Relaxed structures: Pm-3m MgPd(100) on Pnma ThS2(001)

10 cells of MgPd(100) on 3 of ThS2(001), with [011] along [010]; the film is strained by −1.8% and −3.6% in the plane and +4.7% along its normal. The learned potential PET-MAD placed the film on the substrate, for up to three pairs of terminations. DFT then relaxed up to 6 Å on each side of the interface, with the rest of the substrate held and the rest of the film rigid, and the same atoms of each slab alone.

The interface (40 Mg, 40 Pd, 72 S and 36 Th atoms), relaxed in r2SCAN+rVV10:
188
Lattice="4.2853 0 0 0 21.8078 0 0 0 51.2" pbc="T T F"
S 1.069 3.367 6.832
S 1.069 10.636 6.832
S 1.069 17.905 6.832
S 3.211 6.24 7.554
S 3.211 13.509 7.554
S 3.211 20.778 7.554
Th 3.209 1.849 7.68
Th 3.209 9.118 7.68
Th 3.209 16.388 7.68
S 1.07 0.915 9.139
S 1.07 8.184 9.139
S 1.07 15.454 9.139
Th 1.063 5.428 9.232
Th 1.063 12.698 9.232
Th 1.063 19.967 9.232
S 3.211 3.477 9.882
S 3.211 10.746 9.882
S 3.211 18.015 9.882
S 3.213 7.063 11.318
S 3.213 14.332 11.318
S 3.213 21.602 11.318
Th 1.071 1.782 11.765
Th 1.071 9.051 11.765
Th 1.071 16.32 11.765
S 1.071 4.651 12.096
S 1.071 11.92 12.096
S 1.071 19.189 12.096
S 3.214 2.619 13.303
S 3.214 9.888 13.303
S 3.214 17.157 13.303
Th 3.214 5.446 13.722
Th 3.214 12.715 13.722
Th 3.214 19.985 13.722
S 1.071 0.209 14.127
S 1.071 7.479 14.127
S 1.071 14.748 14.127
S 1.071 3.844 15.584
S 1.071 11.113 15.584
S 1.071 18.382 15.584
Th 3.214 1.812 15.99
Th 3.214 9.081 15.99
Th 3.214 16.35 15.99
S 3.214 6.253 16.408
S 3.214 13.522 16.408
S 3.214 20.792 16.408
S 1.071 1.016 17.616
S 1.071 8.285 17.616
S 1.071 15.555 17.616
Th 1.071 5.458 18.034
Th 1.071 12.727 18.034
Th 1.071 19.996 18.034
S 3.214 3.425 18.439
S 3.214 10.695 18.439
S 3.214 17.964 18.439
S 3.214 7.06 19.896
S 3.214 14.329 19.896
S 3.214 21.599 19.896
Th 1.071 1.823 20.302
Th 1.071 9.092 20.302
Th 1.071 16.362 20.302
S 1.071 4.651 20.72
S 1.071 11.92 20.72
S 1.071 19.189 20.72
S 3.214 2.619 21.928
S 3.214 9.888 21.928
S 3.214 17.157 21.928
Th 3.214 5.446 22.346
Th 3.214 12.715 22.346
Th 3.214 19.985 22.346
S 1.071 0.209 22.752
S 1.071 7.479 22.752
S 1.071 14.748 22.752
S 1.071 3.844 24.208
S 1.071 11.113 24.208
S 1.071 18.382 24.208
Th 3.214 1.812 24.614
Th 3.214 9.081 24.614
Th 3.214 16.35 24.614
S 3.214 6.253 25.032
S 3.214 13.522 25.032
S 3.214 20.792 25.032
S 1.071 1.016 26.24
S 1.071 8.285 26.24
S 1.071 15.555 26.24
Th 1.077 5.443 26.608
Th 1.067 12.711 26.607
Th 1.068 19.979 26.603
S 3.239 3.408 27.058
S 3.197 10.688 27.057
S 3.203 17.945 27.064
S 3.24 7.083 28.448
S 3.208 21.638 28.427
S 3.18 14.378 28.481
Th 1.111 1.814 28.987
Th 1.065 9.071 28.992
Th 1.014 16.346 29.013
S 1.162 4.555 29.244
S 1.025 19.096 29.24
S 1.014 11.834 29.253
Th 3.167 20.007 30.729
S 3.307 2.569 30.809
Th 3.329 5.423 30.768
S 3.171 9.85 30.775
Th 3.137 12.687 30.777
S 3.124 17.165 30.862
S 1.156 7.197 31.23
S 1.065 21.774 31.216
S 0.978 14.517 31.258
Pd 0.028 16.252 33.047
Pd 2.215 1.081 33.096
Pd 4.197 3.282 33.063
Pd 2.279 9.872 33.104
Pd 2.279 18.407 33.08
Pd 1.981 5.46 33.234
Pd 0.124 11.982 33.23
Pd 0.207 20.654 33.243
Pd 0.05 7.62 33.285
Pd 2.131 14.094 33.321
Mg 0.058 1.093 34.697
Mg 2.114 3.242 34.688
Mg 2.198 16.319 34.736
Mg 0.101 18.445 34.683
Mg 2.302 20.649 34.727
Mg 4.187 5.393 34.773
Mg 2.174 7.669 34.784
Mg 0.079 9.806 34.759
Mg 2.244 11.927 34.812
Mg 0.018 14.159 34.818
Pd 2.197 1.056 36.348
Pd 0.007 3.231 36.403
Pd 2.114 5.423 36.436
Pd 0.026 7.597 36.401
Pd 2.201 9.796 36.44
Pd 2.18 14.134 36.436
Pd 0.056 16.339 36.402
Pd 2.219 18.49 36.408
Pd 0.102 20.671 36.382
Pd 0.072 11.963 36.486
Mg 0.049 1.048 38.069
Mg 2.169 3.223 38.084
Mg 0.014 5.412 38.104
Mg 2.179 7.596 38.103
Mg 0.051 9.771 38.111
Mg 2.198 11.961 38.131
Mg 0.044 14.16 38.116
Mg 2.192 16.332 38.095
Mg 0.06 18.508 38.092
Mg 2.21 20.693 38.08
Pd 2.188 1.057 39.783
Pd 0.045 3.238 39.783
Pd 2.188 5.418 39.783
Pd 0.045 7.599 39.783
Pd 2.188 9.78 39.783
Pd 0.045 11.961 39.783
Pd 2.188 14.142 39.783
Pd 0.045 16.322 39.783
Pd 2.188 18.503 39.783
Pd 0.045 20.684 39.783
Mg 0.044 1.057 41.401
Mg 2.187 3.238 41.401
Mg 0.044 5.418 41.401
Mg 2.187 7.599 41.401
Mg 0.044 9.78 41.401
Mg 2.187 11.961 41.401
Mg 0.044 14.142 41.401
Mg 2.187 16.322 41.401
Mg 0.044 18.503 41.401
Mg 2.187 20.684 41.401
Pd 2.187 1.057 43.075
Pd 0.044 3.237 43.075
Pd 2.187 5.418 43.075
Pd 0.044 7.599 43.075
Pd 2.187 9.78 43.075
Pd 0.044 11.96 43.075
Pd 2.187 14.141 43.075
Pd 0.044 16.322 43.075
Pd 2.187 18.503 43.075
Pd 0.044 20.684 43.075
Mg 0.042 1.059 44.615
Mg 2.184 3.24 44.615
Mg 0.042 5.42 44.615
Mg 2.184 7.601 44.615
Mg 0.042 9.782 44.615
Mg 2.184 11.963 44.615
Mg 0.042 14.143 44.615
Mg 2.184 16.324 44.615
Mg 0.042 18.505 44.615
Mg 2.184 20.686 44.615

The strained slab of Pm-3m MgPd(100) alone (40 Mg and 40 Pd atoms), relaxed in r2SCAN+rVV10:
80
Lattice="4.2853 0 0 0 21.8078 0 0 0 25.6" pbc="T T F"
Pd 2.184 1.063 7.009
Pd 0.042 3.246 7.009
Pd 2.185 5.427 7.01
Pd 0.042 7.606 7.01
Pd 2.184 9.787 7.009
Pd 0.041 11.969 7.009
Pd 2.184 14.147 7.009
Pd 0.041 16.328 7.009
Pd 2.184 18.51 7.009
Pd 0.041 20.691 7.009
Mg 0.041 1.064 8.528
Mg 2.184 3.245 8.528
Mg 0.042 5.426 8.53
Mg 2.184 7.607 8.53
Mg 0.041 9.787 8.529
Mg 2.184 11.968 8.53
Mg 0.042 14.148 8.53
Mg 2.184 16.329 8.528
Mg 0.041 18.509 8.529
Mg 2.184 20.691 8.529
Pd 2.184 1.064 10.239
Pd 0.042 3.245 10.239
Pd 2.185 5.425 10.24
Pd 0.042 7.607 10.24
Pd 2.184 9.787 10.24
Pd 0.042 11.968 10.24
Pd 2.184 14.149 10.24
Pd 0.042 16.33 10.24
Pd 2.184 18.51 10.239
Pd 0.041 20.691 10.239
Mg 0.042 1.064 11.902
Mg 2.184 3.245 11.902
Mg 0.042 5.425 11.902
Mg 2.184 7.606 11.902
Mg 0.042 9.787 11.903
Mg 2.184 11.968 11.903
Mg 0.042 14.149 11.903
Mg 2.184 16.33 11.902
Mg 0.042 18.511 11.902
Mg 2.184 20.691 11.902
Pd 2.185 1.064 13.582
Pd 0.042 3.245 13.582
Pd 2.185 5.426 13.582
Pd 0.042 7.606 13.582
Pd 2.185 9.787 13.582
Pd 0.042 11.968 13.582
Pd 2.185 14.149 13.582
Pd 0.042 16.329 13.582
Pd 2.185 18.51 13.582
Pd 0.042 20.691 13.582
Mg 0.041 1.064 15.2
Mg 2.183 3.245 15.2
Mg 0.041 5.426 15.2
Mg 2.183 7.606 15.2
Mg 0.041 9.787 15.2
Mg 2.183 11.968 15.2
Mg 0.041 14.149 15.2
Mg 2.183 16.329 15.2
Mg 0.041 18.51 15.2
Mg 2.183 20.691 15.2
Pd 2.183 1.064 16.875
Pd 0.041 3.244 16.875
Pd 2.183 5.425 16.875
Pd 0.041 7.606 16.875
Pd 2.183 9.787 16.875
Pd 0.041 11.967 16.875
Pd 2.183 14.148 16.875
Pd 0.041 16.329 16.875
Pd 2.183 18.51 16.875
Pd 0.041 20.691 16.875
Mg 0.038 1.066 18.415
Mg 2.181 3.247 18.415
Mg 0.038 5.427 18.415
Mg 2.181 7.608 18.415
Mg 0.038 9.789 18.415
Mg 2.181 11.97 18.415
Mg 0.038 14.151 18.415
Mg 2.181 16.331 18.415
Mg 0.038 18.512 18.415
Mg 2.181 20.693 18.415

The interface (40 Mg, 40 Pd, 72 S and 36 Th atoms), relaxed in r2SCAN+rVV10:
188
Lattice="4.2853 0 0 0 21.8078 0 0 0 51.2" pbc="T T F"
S 1.069 3.367 6.662
S 1.069 10.636 6.662
S 1.069 17.905 6.662
S 3.211 6.24 7.384
S 3.211 13.509 7.384
S 3.211 20.778 7.384
Th 3.209 1.849 7.51
Th 3.209 9.118 7.51
Th 3.209 16.388 7.51
S 1.07 0.915 8.969
S 1.07 8.184 8.969
S 1.07 15.454 8.969
Th 1.063 5.428 9.062
Th 1.063 12.698 9.062
Th 1.063 19.967 9.062
S 3.211 3.477 9.712
S 3.211 10.746 9.712
S 3.211 18.015 9.712
S 3.213 7.063 11.148
S 3.213 14.332 11.148
S 3.213 21.602 11.148
Th 1.071 1.782 11.595
Th 1.071 9.051 11.595
Th 1.071 16.32 11.595
S 1.071 4.651 11.926
S 1.071 11.92 11.926
S 1.071 19.189 11.926
S 3.214 2.619 13.134
S 3.214 9.888 13.134
S 3.214 17.157 13.134
Th 3.214 5.446 13.552
Th 3.214 12.715 13.552
Th 3.214 19.985 13.552
S 1.071 0.209 13.957
S 1.071 7.479 13.957
S 1.071 14.748 13.957
S 1.071 3.844 15.414
S 1.071 11.113 15.414
S 1.071 18.382 15.414
Th 3.214 1.812 15.82
Th 3.214 9.081 15.82
Th 3.214 16.35 15.82
S 3.214 6.253 16.238
S 3.214 13.522 16.238
S 3.214 20.792 16.238
S 1.071 1.016 17.446
S 1.071 8.285 17.446
S 1.071 15.555 17.446
Th 1.071 5.458 17.864
Th 1.071 12.727 17.864
Th 1.071 19.996 17.864
S 3.214 3.425 18.27
S 3.214 10.695 18.27
S 3.214 17.964 18.27
S 3.214 7.06 19.726
S 3.214 14.329 19.726
S 3.214 21.599 19.726
Th 1.071 1.823 20.132
Th 1.071 9.092 20.132
Th 1.071 16.362 20.132
S 1.071 4.651 20.55
S 1.071 11.92 20.55
S 1.071 19.189 20.55
S 3.214 2.619 21.758
S 3.214 9.888 21.758
S 3.214 17.157 21.758
Th 3.214 5.446 22.176
Th 3.214 12.715 22.176
Th 3.214 19.985 22.176
S 1.071 0.209 22.582
S 1.071 7.479 22.582
S 1.071 14.748 22.582
S 1.071 3.844 24.038
S 1.071 11.113 24.038
S 1.071 18.382 24.038
Th 3.214 1.812 24.444
Th 3.214 9.081 24.444
Th 3.214 16.35 24.444
S 3.214 6.253 24.862
S 3.214 13.522 24.862
S 3.214 20.792 24.862
S 1.071 1.016 26.07
S 1.071 8.285 26.07
S 1.071 15.555 26.07
Th 1.068 5.439 26.407
Th 1.071 12.702 26.402
Th 1.076 19.979 26.411
S 3.199 3.416 26.901
S 3.212 10.685 26.904
S 3.236 17.947 26.906
S 3.201 7.187 28.315
S 3.226 14.455 28.269
S 3.225 21.688 28.259
Th 1.058 1.829 28.822
Th 1.095 16.359 28.829
Th 1.067 9.086 28.851
S 1.016 4.607 29.061
S 1.065 11.858 29.054
S 1.144 19.108 29.058
Th 3.148 5.466 30.52
Th 3.202 12.778 30.475
Th 3.304 20.024 30.487
S 3.164 2.615 30.674
S 3.198 9.946 30.771
S 3.302 17.17 30.787
S 1.063 14.558 31.132
S 1.129 21.793 31.117
S 1.044 7.312 31.199
Mg 0.138 9.206 33.048
Mg 2.308 2.801 33.149
Mg 2.317 15.788 33.072
Mg 0.053 18.021 33.204
Mg 0.077 0.54 33.316
Mg 2.256 7.058 33.435
Mg 2.334 11.399 33.365
Mg 0.277 13.574 33.397
Mg 0.208 4.925 33.486
Mg 2.103 20.182 33.487
Pd 0.139 15.833 34.836
Pd 2.252 0.622 34.924
Pd 0.156 2.69 34.899
Pd 2.326 4.887 34.946
Pd 2.292 9.24 34.893
Pd 0.19 11.355 34.867
Pd 2.385 13.656 34.897
Pd 2.209 17.906 34.852
Pd 0.002 20.164 34.937
Pd 0.118 7.153 35.005
Mg 2.281 15.797 36.548
Mg 0.119 0.528 36.59
Mg 2.288 2.738 36.594
Mg 0.16 4.903 36.62
Mg 2.268 7.078 36.627
Mg 0.15 9.292 36.597
Mg 2.314 11.457 36.573
Mg 0.195 13.619 36.563
Mg 0.095 17.976 36.56
Mg 2.207 20.159 36.597
Pd 2.273 0.546 38.225
Pd 0.143 2.71 38.23
Pd 2.291 4.9 38.242
Pd 0.127 7.099 38.244
Pd 2.286 9.274 38.231
Pd 0.156 11.454 38.223
Pd 2.312 13.632 38.215
Pd 0.136 15.805 38.213
Pd 2.254 17.97 38.214
Pd 0.097 20.155 38.223
Mg 0.136 0.541 39.9
Mg 2.279 2.722 39.9
Mg 0.136 4.902 39.9
Mg 2.279 7.083 39.9
Mg 0.136 9.264 39.9
Mg 2.279 11.445 39.9
Mg 0.136 13.625 39.9
Mg 2.279 15.806 39.9
Mg 0.136 17.987 39.9
Mg 2.279 20.168 39.9
Pd 2.28 0.541 41.504
Pd 0.138 2.722 41.504
Pd 2.28 4.902 41.504
Pd 0.138 7.083 41.504
Pd 2.28 9.264 41.504
Pd 0.138 11.445 41.504
Pd 2.28 13.626 41.504
Pd 0.138 15.806 41.504
Pd 2.28 17.987 41.504
Pd 0.138 20.168 41.504
Mg 0.135 0.539 43.178
Mg 2.278 2.72 43.178
Mg 0.135 4.901 43.178
Mg 2.278 7.082 43.178
Mg 0.135 9.263 43.178
Mg 2.278 11.443 43.178
Mg 0.135 13.624 43.178
Mg 2.278 15.805 43.178
Mg 0.135 17.986 43.178
Mg 2.278 20.166 43.178
Pd 2.277 0.54 44.669
Pd 0.135 2.72 44.669
Pd 2.277 4.901 44.669
Pd 0.135 7.082 44.669
Pd 2.277 9.263 44.669
Pd 0.135 11.443 44.669
Pd 2.277 13.624 44.669
Pd 0.135 15.805 44.669
Pd 2.277 17.986 44.669
Pd 0.135 20.167 44.669

The strained slab of Pm-3m MgPd(100) alone (40 Mg and 40 Pd atoms), relaxed in r2SCAN+rVV10:
80
Lattice="4.2853 0 0 0 21.8078 0 0 0 25.6" pbc="T T F"
Mg 0.14 0.547 7.041
Mg 2.283 2.727 7.04
Mg 0.14 4.909 7.04
Mg 2.283 7.09 7.041
Mg 0.14 9.27 7.041
Mg 2.283 11.451 7.041
Mg 0.14 13.632 7.041
Mg 2.283 15.812 7.041
Mg 0.14 17.993 7.042
Mg 2.283 20.174 7.042
Pd 2.283 0.547 8.614
Pd 0.14 2.728 8.612
Pd 2.283 4.908 8.612
Pd 0.14 7.089 8.612
Pd 2.283 9.27 8.613
Pd 0.14 11.45 8.613
Pd 2.283 13.631 8.613
Pd 0.14 15.812 8.613
Pd 2.283 17.993 8.614
Pd 0.14 20.174 8.614
Mg 0.14 0.547 10.323
Mg 2.283 2.728 10.323
Mg 0.14 4.908 10.323
Mg 2.283 7.089 10.323
Mg 0.14 9.27 10.323
Mg 2.283 11.45 10.323
Mg 0.14 13.631 10.323
Mg 2.283 15.812 10.323
Mg 0.14 17.993 10.324
Mg 2.283 20.174 10.324
Pd 2.283 0.547 11.976
Pd 0.14 2.728 11.976
Pd 2.283 4.908 11.976
Pd 0.14 7.089 11.976
Pd 2.283 9.27 11.976
Pd 0.14 11.45 11.976
Pd 2.283 13.631 11.976
Pd 0.14 15.812 11.976
Pd 2.283 17.993 11.976
Pd 0.141 20.174 11.976
Mg 0.14 0.547 13.652
Mg 2.283 2.728 13.652
Mg 0.14 4.908 13.652
Mg 2.283 7.089 13.652
Mg 0.14 9.27 13.652
Mg 2.283 11.451 13.652
Mg 0.14 13.631 13.652
Mg 2.283 15.812 13.652
Mg 0.14 17.993 13.652
Mg 2.283 20.174 13.652
Pd 2.284 0.547 15.256
Pd 0.142 2.728 15.256
Pd 2.284 4.909 15.256
Pd 0.142 7.089 15.256
Pd 2.284 9.27 15.256
Pd 0.142 11.451 15.256
Pd 2.284 13.632 15.256
Pd 0.142 15.812 15.256
Pd 2.284 17.993 15.256
Pd 0.142 20.174 15.256
Mg 0.14 0.545 16.931
Mg 2.282 2.726 16.931
Mg 0.14 4.907 16.931
Mg 2.282 7.088 16.931
Mg 0.14 9.269 16.931
Mg 2.282 11.449 16.931
Mg 0.14 13.63 16.931
Mg 2.282 15.811 16.931
Mg 0.14 17.992 16.931
Mg 2.282 20.172 16.931
Pd 2.281 0.546 18.422
Pd 0.139 2.726 18.422
Pd 2.281 4.907 18.422
Pd 0.139 7.088 18.422
Pd 2.281 9.269 18.422
Pd 0.139 11.449 18.422
Pd 2.281 13.63 18.422
Pd 0.139 15.811 18.422
Pd 2.281 17.992 18.422
Pd 0.139 20.173 18.422
